Relaxed surfaces of RaGe2O5 (Cmce)

Miller indices refer to the conventional cell with roughly a = 5.6 Å, b = 9.9 Å, c = 14.8 Å. A slab's termination, or an adsorbate's site, needn't be the most stable one. Unless it was free, the lattice is the bulk crystal's, which may come from another functional.

A (001) slab (8 Ge, 20 O and 4 Ra atoms), relaxed in r2SCAN:
32
Lattice="5.5745 0 0 2.7872 4.9728 0 0 0 28.3777" pbc="T T F"
Ra 5.574 3.33 8.06
O 1.413 0.86 8.253
O 4.161 0.86 8.253
O 2.787 3.31 8.364
Ge 5.574 0.025 8.962
Ge 2.787 1.686 9.478
O 2.787 0.049 10.322
O 1.389 2.422 10.469
O 4.185 2.422 10.469
O 5.574 0.042 10.692
Ge 5.574 1.707 11.457
Ge 2.787 0.045 12.048
O 5.574 3.313 12.614
O 1.37 0.898 12.741
O 4.204 0.898 12.741
Ra 2.787 3.353 13.029
Ra 5.574 1.62 15.349
O 4.158 4.075 15.637
O 6.991 4.075 15.637
O 2.787 1.66 15.764
Ge 5.574 4.928 16.329
Ge 2.787 3.266 16.921
O 2.787 4.931 17.686
O 4.176 2.551 17.909
O 6.973 2.551 17.909
O 5.574 4.924 18.056
Ge 5.574 3.287 18.9
Ge 2.787 4.948 19.416
O 5.574 1.663 20.014
O 4.201 4.113 20.124
O 6.948 4.113 20.124
Ra 2.787 1.643 20.318

A (001) slab (16 Ge, 40 O and 8 Ra atoms), relaxed in r2SCAN with the first 32 atoms held:
64
Lattice="5.5745 0 0 2.7872 4.9728 0 0 0 43.2068" pbc="T T F"
Ra 5.574 1.613 15.375
O 4.154 4.075 15.655
O 6.995 4.075 15.655
O 2.787 1.649 15.777
Ge 5.574 4.921 16.341
Ge 2.787 3.255 16.93
O 2.787 4.899 17.726
O 4.181 2.537 17.896
O 6.968 2.537 17.896
O 5.574 4.899 18.066
Ge 5.574 3.255 18.863
Ge 2.787 4.921 19.451
O 5.574 1.649 20.015
O 4.207 4.075 20.137
O 6.942 4.075 20.137
Ra 2.787 1.613 20.418
Ra 5.574 3.36 22.789
O 1.42 0.898 23.07
O 4.154 0.898 23.07
O 2.787 3.323 23.192
Ge 5.574 0.052 23.755
Ge 2.787 1.718 24.344
O 2.787 0.074 25.141
O 1.394 2.436 25.311
O 4.181 2.436 25.311
O 5.574 0.074 25.48
Ge 5.574 1.718 26.277
Ge 2.787 0.052 26.866
O 5.574 3.323 27.43
O 1.367 0.898 27.552
O 4.207 0.898 27.552
Ra 2.787 3.36 27.832
Ra 5.574 3.33 8.06
O 1.413 0.86 8.253
O 4.161 0.86 8.253
O 2.787 3.31 8.364
Ge 5.574 0.025 8.962
Ge 2.787 1.686 9.478
O 2.787 0.049 10.322
O 1.389 2.422 10.469
O 4.185 2.422 10.469
O 5.574 0.042 10.692
Ge 5.574 1.707 11.457
Ge 2.787 0.045 12.048
O 5.574 3.313 12.614
O 1.37 0.898 12.741
O 4.204 0.898 12.741
Ra 2.787 3.353 13.029
Ra 5.574 1.62 30.178
O 4.158 4.075 30.466
O 6.991 4.075 30.466
O 2.787 1.66 30.593
Ge 5.574 4.928 31.158
Ge 2.787 3.266 31.75
O 2.787 4.931 32.515
O 4.176 2.551 32.738
O 6.973 2.551 32.738
O 5.574 4.924 32.885
Ge 5.574 3.287 33.729
Ge 2.787 4.948 34.245
O 5.574 1.663 34.843
O 4.201 4.113 34.953
O 6.948 4.113 34.953
Ra 2.787 1.643 35.147
